Relaxed structures from a DFT study of these cases:
- a Si vacancy with added 3 H near the interface of HfO2/SiO2 on Si0.75Ge0.25(001) strained to Si
- a Si vacancy near the interface of HfO2/SiO2 on Si0.75Ge0.25(001) strained to Si

They can include metastable forms and reference structures, such as a clean host or a free molecule. Learned potentials proposed many of the starting structures, and made any amorphous part.

A periodic cell (Ge22H7Hf33O130Si99, net moment 1 μB), relaxed in r2SCAN:
291
Lattice="10.8885 0 0 0 10.8885 0 1.0626 -0.3853 38.1647" pbc="T T T"
O 2.832 2.766 0.073
O 8.301 8.134 0.123
Si 4.038 3.864 0.217
Si 9.467 9.269 0.197
Si 1.585 1.748 0.323
Si 1.99 7.057 0.289
Si 4.062 9.388 0.272
Si 7.196 6.979 0.398
Si 7.495 1.799 0.479
Si 9.134 3.57 0.479
Ge 2.819 0.056 1.533
Si 0.234 8.136 1.491
Si 8.506 0.05 1.628
Si 5.667 2.772 1.593
Si 3.06 5.505 1.632
Ge 5.578 8.179 1.623
Ge 8.294 5.387 1.728
Ge 0.057 2.752 1.759
Si 4.287 1.378 2.925
Ge 1.547 4.211 2.989
Si 9.8 6.788 2.952
Si 1.51 9.519 2.958
Ge 7.011 9.612 2.961
Si 6.902 4.083 3.12
Si 4.324 6.804 3.102
Si 9.757 1.29 3.167
Ge 2.922 2.734 4.345
Ge 8.394 8.157 4.338
Si 5.606 0.046 4.359
Si 8.33 2.708 4.413
Si 0.191 5.507 4.425
Si 2.899 8.198 4.357
Si 5.637 5.462 4.498
Si 0.249 10.837 4.459
Si 6.971 1.36 5.749
Si 1.554 6.853 5.748
Si 4.273 9.556 5.743
Si 1.578 1.365 5.787
Si 4.244 4.102 5.777
Si 9.715 4.093 5.759
Si 7.03 6.817 5.8
Si 9.734 9.513 5.767
Ge 8.355 -0.005 7.136
Ge 5.602 2.712 7.133
Si 11.074 2.727 7.129
Si 5.644 8.191 7.117
Si 2.954 0.041 7.151
Ge 2.889 5.48 7.154
Si 8.398 5.469 7.158
Ge 11.059 8.145 7.17
Si 9.74 1.367 8.523
Si 1.5 4.101 8.519
Ge 6.988 4.117 8.526
Si 4.3 6.849 8.509
Si 7.003 9.493 8.527
Ge 1.559 9.572 8.537
Si 4.283 1.364 8.571
Si 9.709 6.792 8.596
Si 5.677 -0.03 9.878
Si 11.043 0.004 9.927
Ge 8.352 2.695 9.934
Si 2.901 2.787 9.851
Si 5.627 5.513 9.888
Si 11.069 5.437 9.953
Ge 2.942 8.176 9.954
Si 8.354 8.172 9.951
Si 1.568 1.394 11.156
Si 4.186 4.236 11.211
Si 7.056 1.215 11.299
Si 9.685 4.091 11.298
Si 1.517 6.825 11.328
Si 6.974 6.814 11.298
Si 4.371 9.547 11.287
Si 9.7 9.53 11.365
H 6.138 2.008 12.141
H 4.997 3.375 12.095
Ge 3.01 0.126 12.534
Ge 11.058 2.653 12.562
Ge 8.298 5.432 12.714
Si 2.942 5.568 12.683
Si 11.077 8.176 12.716
Si 8.348 -0.042 12.806
Ge 5.679 8.181 12.759
H 6.133 3.149 13.795
Ge 1.587 4.069 13.876
Si 1.664 9.599 13.884
Si 9.764 1.318 14.081
Si 9.722 6.807 14.103
Si 4.295 1.241 14.208
Si 4.235 6.883 14.184
Si 7.066 4.163 14.366
Ge 7.036 9.519 14.353
Si 0.553 0.18 15.309
Si 2.649 2.511 15.258
Si 10.971 5.208 15.26
Si 8.791 2.972 15.416
Si 3.244 8.717 15.373
Si 5.839 5.805 15.526
Si 5.046 10.33 15.485
Si 8.255 7.853 15.65
O 1.537 1.413 15.755
O 9.943 4.06 15.889
O 7 6.865 15.974
H 0.862 5.863 16.333
O 3.055 3.329 16.599
O 8.257 2.162 16.735
O 11.206 10.241 16.714
O 2.452 8.599 16.839
O 5.077 5.461 16.927
H 5.32 10.712 16.901
O 8.927 8.098 17.134
Si 1.279 9.353 17.695
O 6.495 3.578 17.999
Si 2.598 3.38 18.149
Si 7.869 2.733 18.199
O 10.046 5.919 18.164
O 1.079 3.982 18.277
Si 5.319 4.654 18.296
Si 9.792 7.506 18.381
O 11.218 8.265 18.424
O 2.687 1.892 18.748
O 9.224 3.493 18.713
O 3.845 4.195 18.827
Si 10.512 4.507 18.836
O 1.986 10.257 18.837
O 7.41 1.55 19.176
O 5.966 5.558 19.473
Si 2.075 0.746 19.69
O 8.993 7.73 19.804
O 0.571 1.26 20.052
O 6.66 10.082 20.153
Si 7.524 0.556 20.432
O 10.735 4.774 20.405
O 9.123 0.267 20.586
O 2.933 0.564 21.043
Si 6.388 5.182 20.991
Si 10.389 1.03 21.214
O 7.83 4.527 21.27
Si 9.191 7.988 21.398
Hf 5.995 8.803 21.48
O 5.282 4.149 21.613
O 6.379 6.66 21.684
O 10.363 8.953 21.747
O 7.085 1.203 21.835
O 3.25 5.751 21.828
Hf 9.72 4.463 22.002
O 4.145 8.226 22.047
O 10.034 2.417 22.058
O 7.852 8.572 22.224
O 2.848 3.134 22.333
O 9.32 6.582 22.257
O 1.546 7.692 22.312
Si 3.883 4.359 22.36
O 11.033 0.275 22.499
Si 3.009 7.179 22.533
O 5.384 10.275 22.746
Hf 3.148 1.026 22.955
O 11.291 4.811 23.317
Hf 0.688 9.228 23.287
Hf 7.577 6.634 23.504
O 2.578 9.949 23.454
Hf 6.575 0.84 23.715
O 4.9 1.953 23.755
O 1.586 1.804 23.898
O 3.833 4.594 24.017
O 6.466 5.004 23.985
Hf 10.43 1.531 24.12
O 8.857 4.86 24.12
O 8.406 1.978 24.176
O 3.34 7.201 24.21
O 5.874 7.611 24.21
Hf 1.841 3.818 24.341
Hf 4.431 9.186 24.293
O 11.459 7.821 24.823
Hf 10.425 6.028 24.901
O 10.627 10.593 24.896
O 8.725 7.449 24.957
Hf 5.034 5.916 25.148
O 6.214 10.136 25.062
O 3.711 0.328 25.222
Hf 7.5 3.601 25.176
O 10.995 3.063 25.422
O 1.374 5.471 25.636
O 6.578 1.662 25.718
Hf 4.537 2.191 25.889
O 2.712 3 26.065
O 5.582 4.003 26.092
Hf 2.15 7.308 26.174
O 3.709 8.763 26.195
O 6.694 6.261 26.486
O 3.754 6.015 26.671
O 8.595 9.76 26.69
O 9.783 5.985 26.774
Hf 6.809 -0.258 26.928
O 1.447 0.764 27.009
Hf 8.29 7.577 26.951
O 1.272 9.109 27.031
Hf 10.514 10.41 26.95
O 7.99 3.747 27.069
Hf 3.012 10.464 27.067
O 9.916 1.442 27.195
Hf 0.93 2.703 27.32
O 4.685 0.876 27.516
O 6.487 8.8 27.72
Hf 6.501 4.903 28.053
O 1.938 6.893 28.234
O 9.964 7.934 28.186
O 7.26 1.119 28.358
O 10.382 3.902 28.364
Hf 8.869 2.484 28.539
O 2.232 3.778 28.48
O 4.896 3.652 28.609
Hf 3.369 5.459 28.653
O 8.014 6.16 28.711
Hf 9.946 5.841 28.914
O 5.215 6.372 29.01
O 2.76 9.71 29.028
O 10.611 10.323 29.034
Hf 0.824 8.499 29.139
Hf 5.589 1.868 29.364
O 0.914 1.854 29.505
Hf 5.754 8.311 29.549
O 7.289 3.457 29.563
O 5.401 10.468 29.819
O 3.72 1.493 30.055
O 11.061 6.923 30.275
O 9.269 1.87 30.434
Hf 2.346 2.954 30.359
O 2.897 5.097 30.54
O 7.371 8.185 30.525
Hf 10.889 0.477 30.744
Hf 3.599 10.349 30.679
O 9.524 4.656 30.892
O 4.39 8.454 31.047
O 0.905 9.348 31.047
O 5.838 2.493 31.395
Hf 7.917 3.23 31.553
O 1.936 0.843 31.757
O 1.04 3.674 31.807
Si 10.562 4.49 32.11
Si 7.697 8.388 32.094
O 3.486 3.363 32.23
O 7.058 4.917 32.223
Hf 11.15 7.854 32.299
O 9.867 0.078 32.432
O 2.377 7.197 32.416
O 9.157 7.827 32.362
O 7.447 9.937 32.461
Hf 2.498 5.169 32.614
Si 4.818 2.586 32.669
O 7.79 1.69 32.783
O 11.219 5.798 32.781
O 6.483 7.576 32.91
O 3.199 9.822 32.857
O 4.25 1.1 33.039
Si 8.392 0.23 33.073
Si 2.736 0.461 33.145
O 4.707 5.927 33.093
Hf 4.038 7.936 33.117
O 9.736 3.571 33.205
Si 6.357 5.923 33.239
O 5.428 3.307 34
O 11.183 8.709 34.088
O 1.908 0.765 34.461
O 2.422 5.171 34.576
O 8.243 0.045 34.696
O 7.167 5.821 34.652
Si 9.959 3.418 34.868
O 3.398 7.586 34.972
O 11.487 2.87 35.201
O 8.767 2.489 35.407
O 9.62 4.897 35.41
O 9.242 7.453 35.391
O 3.469 2.529 35.474
Si 5.096 2.784 35.526
Si 10.741 8.122 35.516
Si 1.937 1.95 35.578
Si 8.471 6.044 35.608
Si 2.42 6.424 35.596
Si 7.785 1.22 35.705
O 6.173 1.549 35.661
O 11.801 6.956 35.876
O 5.43 3.781 36.774
O 10.8 9.197 36.764
O 1.84 1.261 37.041
O 2.829 5.849 37.064
O 7.857 5.967 37.109
O 8.111 0.752 37.206
H 5.778 9.574 37.23
H 10.698 3.621 37.328
O 4.009 7.905 37.962

A periodic cell (Ge22H7Hf33O130Si99, charge +1), relaxed in r2SCAN:
291
Lattice="10.8885 0 0 0 10.8885 0 1.0626 -0.3853 38.1647" pbc="T T T"
O 2.848 2.774 0.09
O 8.319 8.143 0.139
Si 4.055 3.87 0.202
Si 9.484 9.278 0.18
Si 1.599 1.755 0.311
Si 2.01 7.062 0.27
Si 4.085 9.396 0.257
Si 7.213 6.984 0.385
Si 7.514 1.808 0.46
Si 9.158 3.579 0.464
Ge 2.84 0.062 1.523
Si 0.257 8.144 1.476
Si 8.526 0.061 1.617
Si 5.689 2.78 1.583
Si 3.08 5.515 1.622
Ge 5.598 8.188 1.618
Ge 8.314 5.391 1.719
Ge 0.074 2.76 1.755
Si 4.31 1.382 2.91
Si 9.822 6.797 2.933
Si 1.53 9.525 2.945
Ge 7.032 9.625 2.946
Ge 1.569 4.218 2.974
Si 6.923 4.091 3.111
Si 4.345 6.811 3.091
Si 9.773 1.297 3.158
Ge 2.946 2.742 4.334
Si 2.919 8.204 4.35
Ge 8.42 8.17 4.324
Si 0.269 -0.046 4.446
Si 5.626 0.052 4.357
Si 8.353 2.718 4.41
Si 0.211 5.513 4.416
Si 5.661 5.472 4.489
Si 6.994 1.369 5.74
Si 1.574 6.859 5.737
Si 4.29 9.556 5.737
Si 1.601 1.368 5.767
Si 4.271 4.108 5.763
Si 9.742 4.104 5.752
Si 7.058 6.83 5.781
Si 9.759 9.521 5.756
Si 2.965 0.039 7.141
Ge 8.379 0.006 7.13
Si 0.223 2.733 7.119
Ge 5.621 2.722 7.131
Si 8.427 5.489 7.146
Si 5.673 8.192 7.113
Ge 2.917 5.48 7.154
Ge 11.083 8.15 7.172
Si 4.297 1.361 8.549
Si 9.774 1.379 8.503
Si 1.529 4.114 8.518
Ge 7.019 4.132 8.5
Si 4.314 6.853 8.507
Si 7.022 9.508 8.512
Ge 1.574 9.577 8.541
Si 9.731 6.804 8.597
Si 5.686 -0.022 9.863
Si 11.055 0.018 9.934
Ge 8.397 2.722 9.91
Si 2.932 2.766 9.872
Si 5.674 5.505 9.918
Si 8.365 8.195 9.942
Si 11.1 5.443 9.955
Ge 2.977 8.184 9.968
Si 7.012 1.315 11.238
Si 1.575 1.397 11.18
Si 4.178 4.268 11.153
Si 9.708 4.117 11.301
Si 1.563 6.813 11.324
Si 7 6.852 11.308
Si 4.392 9.566 11.297
Si 9.676 9.574 11.361
H 6.032 2.272 11.855
Ge 3.01 0.112 12.554
Ge 11.052 2.657 12.572
Si 2.99 5.507 12.734
Ge 8.378 5.521 12.714
Si 11.096 8.209 12.718
Si 8.271 0.029 12.814
Ge 5.68 8.192 12.774
H 6.19 3.439 13.455
H 5.345 1.963 13.771
Ge 1.57 4.06 13.905
Si 1.655 9.615 13.9
Si 9.735 1.33 14.079
Si 9.76 6.876 14.127
Si 4.231 6.894 14.197
Si 4.218 1.181 14.312
Si 7.089 4.263 14.287
Ge 7.002 9.549 14.378
Si 0.505 0.175 15.33
Si 2.592 2.497 15.316
Si 10.961 5.234 15.276
Si 8.751 2.998 15.385
Si 3.198 8.688 15.401
Si 5.849 5.833 15.531
Si 5.004 10.269 15.565
Si 8.257 7.895 15.673
O 1.452 1.426 15.795
O 9.892 4.099 15.847
O 7.006 6.896 15.971
H 0.858 5.847 16.366
O 3.01 3.346 16.623
O 8.191 2.21 16.696
O 11.162 10.207 16.708
O 2.391 8.552 16.846
O 5.09 5.456 16.916
H 5.277 10.616 16.987
O 8.917 8.131 17.151
Si 1.245 9.344 17.713
O 6.447 3.561 18.027
Si 7.835 2.737 18.194
Si 2.563 3.409 18.182
O 10.013 5.934 18.155
O 1.041 4.001 18.281
Si 5.298 4.669 18.311
Si 9.761 7.517 18.41
O 11.188 8.277 18.466
O 9.193 3.504 18.681
O 2.667 1.923 18.775
O 3.811 4.243 18.827
Si 10.472 4.523 18.844
O 1.984 10.283 18.798
O 7.416 1.518 19.138
O 5.957 5.579 19.47
Si 2.055 0.753 19.694
O 8.952 7.731 19.818
O 11.431 1.243 20.04
O 6.64 10.075 20.143
Si 7.504 0.549 20.423
O 10.694 4.789 20.406
O 9.101 0.259 20.592
O 2.911 0.551 21.04
Si 6.378 5.19 20.991
Si 10.367 1.024 21.215
O 7.816 4.521 21.251
Si 9.169 7.993 21.413
Hf 5.979 8.804 21.485
O 5.267 4.155 21.597
O 6.376 6.664 21.685
O 10.352 8.949 21.738
O 7.052 1.213 21.812
O 3.231 5.748 21.823
O 10.021 2.417 22.047
Hf 9.694 4.46 22.017
O 4.13 8.221 22.034
O 7.836 8.585 22.238
O 2.839 3.128 22.321
O 9.297 6.583 22.262
O 1.532 7.691 22.307
Si 3.869 4.357 22.353
O 11.016 0.273 22.497
Si 2.995 7.177 22.529
O 5.362 10.28 22.741
Hf 3.137 1.023 22.955
O 11.277 4.81 23.312
Hf 0.675 9.225 23.285
Hf 7.562 6.642 23.517
O 2.564 9.945 23.451
Hf 6.562 0.844 23.704
O 4.887 1.955 23.75
O 1.574 1.803 23.891
O 3.82 4.592 24.009
O 6.453 5.004 23.978
Hf 10.419 1.529 24.121
O 8.844 4.86 24.117
O 8.394 1.979 24.161
O 3.328 7.2 24.204
O 5.858 7.614 24.209
Hf 1.829 3.818 24.336
Hf 4.417 9.189 24.294
O 11.448 7.819 24.819
Hf 10.415 6.026 24.901
O 10.618 10.591 24.893
O 8.72 7.452 24.959
Hf 5.019 5.914 25.143
O 6.204 10.139 25.052
O 3.699 0.327 25.213
Hf 7.485 3.6 25.173
O 10.984 3.063 25.417
O 1.364 5.47 25.631
O 6.568 1.663 25.708
Hf 4.527 2.192 25.884
O 2.701 3 26.059
O 5.57 4.003 26.087
Hf 2.139 7.308 26.17
O 3.699 8.763 26.193
O 6.687 6.258 26.478
O 3.743 6.014 26.667
O 8.586 9.76 26.686
O 9.775 5.982 26.773
Hf 6.8 -0.259 26.919
Hf 10.504 10.41 26.947
O 1.438 0.765 27.006
Hf 8.281 7.578 26.951
O 1.262 9.108 27.026
O 7.98 3.745 27.064
Hf 3.001 10.465 27.063
O 9.908 1.443 27.187
Hf 0.921 2.704 27.314
O 4.675 0.876 27.51
O 6.48 8.797 27.713
Hf 6.493 4.904 28.048
O 1.926 6.891 28.23
O 9.955 7.932 28.184
O 7.251 1.118 28.35
O 10.373 3.899 28.361
Hf 8.86 2.482 28.531
O 2.225 3.778 28.477
O 4.888 3.651 28.607
Hf 3.361 5.46 28.648
O 8.005 6.158 28.709
Hf 9.938 5.84 28.909
O 5.207 6.372 29.004
O 2.752 9.707 29.021
O 10.603 10.322 29.031
Hf 0.817 8.499 29.132
Hf 5.582 1.867 29.355
O 0.91 1.853 29.504
Hf 5.753 8.31 29.543
O 7.281 3.455 29.558
O 5.393 10.462 29.809
O 3.716 1.49 30.055
O 11.052 6.924 30.274
O 9.26 1.867 30.43
Hf 2.344 2.953 30.353
O 2.892 5.098 30.537
O 7.37 8.189 30.521
Hf 10.884 0.477 30.738
Hf 3.591 10.344 30.67
O 9.52 4.652 30.892
O 4.387 8.45 31.043
O 0.907 9.348 31.041
O 5.839 2.486 31.391
Hf 7.913 3.227 31.544
O 1.933 0.843 31.758
O 1.04 3.674 31.805
Si 10.562 4.489 32.106
Si 7.695 8.393 32.09
O 3.487 3.364 32.226
O 7.06 4.914 32.224
Hf 11.147 7.851 32.284
O 9.866 0.078 32.431
O 2.376 7.197 32.414
O 9.155 7.833 32.367
O 7.442 9.941 32.46
Hf 2.496 5.169 32.604
Si 4.818 2.584 32.662
O 7.792 1.696 32.792
O 11.217 5.798 32.779
O 6.483 7.578 32.906
O 3.201 9.823 32.855
O 4.249 1.105 33.049
Si 8.392 0.232 33.068
Si 2.737 0.46 33.141
O 4.708 5.927 33.093
Hf 4.04 7.936 33.104
O 9.742 3.57 33.208
Si 6.358 5.925 33.233
O 5.431 3.307 33.994
O 11.196 8.704 34.082
O 1.914 0.766 34.463
O 2.418 5.17 34.573
O 8.248 0.044 34.695
O 7.172 5.826 34.65
Si 9.965 3.419 34.862
O 3.403 7.59 34.971
O 11.492 2.872 35.211
O 8.779 2.491 35.419
O 9.626 4.897 35.415
O 9.251 7.456 35.398
O 3.476 2.533 35.487
Si 5.103 2.786 35.514
Si 10.753 8.121 35.506
Si 1.943 1.954 35.571
Si 8.479 6.046 35.596
Si 2.426 6.427 35.583
Si 7.792 1.223 35.695
O 6.18 1.554 35.668
O 11.812 6.961 35.894
O 5.439 3.786 36.768
O 10.808 9.205 36.755
O 1.849 1.267 37.043
O 2.846 5.851 37.056
O 7.867 5.974 37.106
O 8.116 0.752 37.204
H 5.805 9.584 37.221
H 10.737 3.648 37.326
O 4.032 7.912 37.96

A periodic cell (Ge22H7Hf33O130Si99, net moment 1 μB), relaxed in r2SCAN:
291
Lattice="10.8885 0 0 0 10.8885 0 1.0626 -0.3853 38.1647" pbc="T T T"
O 2.846 2.77 0.068
O 8.315 8.139 0.118
Si 4.051 3.868 0.211
Si 9.479 9.275 0.191
Si 1.599 1.752 0.32
Si 2.004 7.062 0.285
Si 4.077 9.391 0.267
Si 7.21 6.983 0.395
Si 7.509 1.806 0.474
Si 9.151 3.575 0.474
Ge 2.835 0.06 1.529
Si 0.249 8.143 1.485
Si 8.52 0.056 1.623
Si 5.683 2.779 1.587
Si 3.075 5.511 1.627
Ge 5.594 8.184 1.621
Ge 8.312 5.393 1.723
Ge 0.073 2.758 1.757
Si 4.305 1.383 2.919
Si 9.818 6.795 2.948
Ge 1.565 4.216 2.986
Si 1.526 9.524 2.954
Ge 7.027 9.619 2.957
Si 6.919 4.09 3.114
Si 4.34 6.808 3.098
Si 9.771 1.296 3.163
Ge 2.943 2.74 4.34
Ge 8.413 8.166 4.332
Si 5.622 0.052 4.357
Si 8.347 2.716 4.41
Si 0.211 5.514 4.423
Si 2.915 8.201 4.355
Si 0.265 -0.045 4.452
Si 5.656 5.468 4.494
Si 6.988 1.37 5.745
Si 4.287 9.559 5.741
Si 1.596 1.37 5.777
Si 4.265 4.108 5.774
Si 9.734 4.103 5.755
Si 7.049 6.827 5.792
Si 1.575 6.857 5.751
Si 9.753 9.521 5.764
Si 2.963 0.042 7.146
Ge 8.375 0.008 7.13
Si 0.216 2.739 7.119
Ge 5.619 2.719 7.133
Si 5.661 8.194 7.114
Ge 2.916 5.483 7.159
Si 8.418 5.483 7.152
Ge 11.077 8.15 7.17
Si 9.775 1.377 8.507
Si 1.534 4.101 8.524
Ge 7.013 4.129 8.516
Si 4.33 6.844 8.52
Si 7.019 9.504 8.513
Ge 1.576 9.571 8.545
Si 4.293 1.363 8.559
Si 9.73 6.799 8.598
Si 5.688 -0.024 9.862
Si 11.057 0.014 9.928
Ge 8.395 2.714 9.906
Si 2.937 2.782 9.87
Si 11.103 5.445 9.95
Si 5.655 5.495 9.913
Si 8.364 8.189 9.94
Ge 2.97 8.175 9.959
Si 7.028 1.295 11.246
Si 1.582 1.398 11.165
Si 4.237 4.201 11.22
Si 9.712 4.112 11.293
Si 1.551 6.821 11.337
Si 6.995 6.836 11.296
Si 4.39 9.558 11.289
Si 9.676 9.569 11.362
H 6.072 2.229 11.9
Ge 3.009 0.109 12.541
Ge 11.06 2.655 12.562
Si 2.98 5.517 12.691
Ge 8.378 5.516 12.703
Si 11.089 8.212 12.706
Si 8.283 0.016 12.803
Ge 5.678 8.18 12.762
H 6.204 3.423 13.469
H 5.342 1.963 13.773
Ge 1.587 4.059 13.89
Si 1.66 9.61 13.895
Si 9.745 1.324 14.072
Si 9.764 6.866 14.12
Si 4.227 6.873 14.184
Si 4.219 1.17 14.303
Si 7.107 4.254 14.29
Ge 7.008 9.537 14.363
Si 0.516 0.173 15.318
Si 2.596 2.49 15.298
Si 10.972 5.224 15.26
Si 8.769 2.994 15.376
Si 3.208 8.674 15.384
Si 5.855 5.828 15.513
Si 5.011 10.254 15.548
Si 8.258 7.885 15.657
O 1.455 1.427 15.802
O 9.909 4.091 15.86
O 7.005 6.892 15.979
H 0.863 5.843 16.354
O 3.022 3.335 16.616
O 8.212 2.206 16.698
O 11.169 10.211 16.708
O 2.401 8.549 16.842
O 5.101 5.446 16.909
H 5.278 10.602 16.973
O 8.917 8.123 17.147
Si 1.253 9.341 17.697
O 6.463 3.557 18.041
Si 7.853 2.732 18.186
Si 2.577 3.4 18.167
O 10.022 5.931 18.165
O 1.056 3.994 18.288
Si 5.308 4.663 18.298
Si 9.769 7.517 18.395
O 11.194 8.277 18.463
O 9.206 3.497 18.697
O 2.679 1.919 18.778
O 3.823 4.232 18.825
Si 10.486 4.518 18.836
O 1.987 10.273 18.801
O 7.435 1.515 19.14
O 5.957 5.575 19.468
Si 2.062 0.745 19.683
O 8.964 7.73 19.816
O 11.438 1.24 20.04
O 6.649 10.074 20.146
Si 7.515 0.549 20.42
O 10.706 4.782 20.405
O 9.108 0.251 20.606
O 2.912 0.548 21.038
Si 6.379 5.184 20.984
Si 10.379 1.02 21.214
O 7.818 4.522 21.261
Si 9.175 7.987 21.407
Hf 5.986 8.797 21.475
O 5.271 4.15 21.601
O 6.373 6.657 21.686
O 7.057 1.212 21.811
O 3.236 5.747 21.825
O 10.35 8.947 21.753
Hf 9.702 4.457 22.005
O 4.137 8.219 22.046
O 10.029 2.412 22.052
O 7.838 8.574 22.234
O 2.84 3.127 22.323
O 9.305 6.578 22.262
O 1.537 7.689 22.31
Si 3.873 4.354 22.352
O 11.033 0.272 22.498
Si 3 7.175 22.532
O 5.374 10.271 22.739
Hf 3.137 1.02 22.947
O 11.281 4.806 23.314
Hf 0.681 9.224 23.288
Hf 7.566 6.632 23.509
O 2.572 9.943 23.453
Hf 6.566 0.84 23.698
O 4.89 1.948 23.746
O 1.581 1.801 23.895
O 3.825 4.587 24.01
O 6.457 4.997 23.981
Hf 10.425 1.528 24.118
O 8.848 4.856 24.121
O 8.399 1.974 24.163
O 3.332 7.195 24.207
O 5.863 7.606 24.213
Hf 1.833 3.816 24.337
Hf 4.425 9.183 24.29
O 11.452 7.818 24.822
Hf 10.418 6.024 24.899
O 10.622 10.59 24.894
O 8.72 7.447 24.957
Hf 5.024 5.909 25.145
O 6.21 10.135 25.051
O 3.706 0.323 25.218
Hf 7.49 3.595 25.173
O 10.988 3.059 25.418
O 1.367 5.468 25.632
O 6.571 1.659 25.706
Hf 4.53 2.186 25.88
O 2.705 2.998 26.06
O 5.574 3.998 26.091
Hf 2.144 7.305 26.171
O 3.703 8.759 26.192
O 6.69 6.256 26.482
O 3.747 6.01 26.669
O 8.59 9.758 26.686
O 9.779 5.982 26.772
Hf 6.805 -0.259 26.917
Hf 8.285 7.575 26.949
Hf 10.509 10.407 26.949
O 1.443 0.761 27.006
O 1.268 9.106 27.028
O 7.985 3.743 27.065
Hf 3.007 10.461 27.064
O 9.912 1.439 27.191
Hf 0.927 2.701 27.317
O 4.681 0.875 27.51
O 6.481 8.8 27.713
Hf 6.498 4.901 28.051
O 1.934 6.891 28.231
O 9.96 7.932 28.183
O 7.255 1.119 28.349
O 10.378 3.899 28.36
Hf 8.865 2.481 28.534
O 2.229 3.777 28.477
O 4.892 3.654 28.612
Hf 3.367 5.457 28.652
O 8.01 6.158 28.709
Hf 9.943 5.839 28.911
O 5.212 6.373 29.005
O 2.758 9.707 29.024
O 10.607 10.321 29.032
Hf 0.821 8.498 29.135
Hf 5.587 1.866 29.359
O 0.913 1.852 29.502
Hf 5.753 8.312 29.545
O 7.287 3.455 29.559
O 5.399 10.468 29.814
O 3.718 1.491 30.051
O 11.058 6.921 30.271
O 9.267 1.867 30.43
Hf 2.346 2.953 30.355
O 2.894 5.096 30.538
O 7.372 8.188 30.52
Hf 10.888 0.476 30.741
Hf 3.597 10.347 30.675
O 9.525 4.653 30.888
O 4.389 8.453 31.042
O 0.906 9.346 31.043
O 5.839 2.49 31.39
Hf 7.917 3.228 31.549
O 1.936 0.841 31.755
O 1.041 3.672 31.805
Si 10.563 4.488 32.106
Si 7.698 8.389 32.089
O 3.488 3.362 32.226
O 7.06 4.915 32.22
Hf 11.151 7.852 32.295
O 9.868 0.078 32.43
O 2.379 7.195 32.413
O 9.158 7.827 32.358
O 7.448 9.937 32.458
Hf 2.499 5.167 32.612
Si 4.82 2.584 32.665
O 7.791 1.69 32.781
O 11.22 5.796 32.777
O 6.485 7.576 32.904
O 3.199 9.821 32.852
O 4.251 1.099 33.035
Si 8.393 0.23 33.071
Si 2.737 0.459 33.142
O 4.71 5.926 33.091
Hf 4.04 7.934 33.112
O 9.738 3.57 33.202
Si 6.36 5.923 33.237
O 5.432 3.305 33.994
O 11.188 8.709 34.083
O 1.913 0.765 34.459
O 2.424 5.173 34.574
O 7.173 5.824 34.649
O 8.246 0.045 34.694
Si 9.963 3.418 34.864
O 3.401 7.588 34.968
O 11.492 2.87 35.197
O 8.773 2.49 35.404
O 9.625 4.898 35.405
O 9.248 7.455 35.386
O 3.475 2.532 35.47
Si 5.102 2.785 35.522
Si 10.746 8.124 35.513
Si 1.943 1.951 35.576
Si 8.477 6.046 35.604
Si 2.425 6.426 35.593
Si 7.791 1.222 35.702
O 6.178 1.55 35.66
O 11.806 6.958 35.875
O 5.438 3.786 36.767
O 10.809 9.202 36.758
O 1.849 1.264 37.04
O 2.838 5.853 37.061
O 7.867 5.971 37.107
O 8.12 0.755 37.204
H 5.795 9.577 37.225
H 10.716 3.628 37.323
O 4.026 7.907 37.956
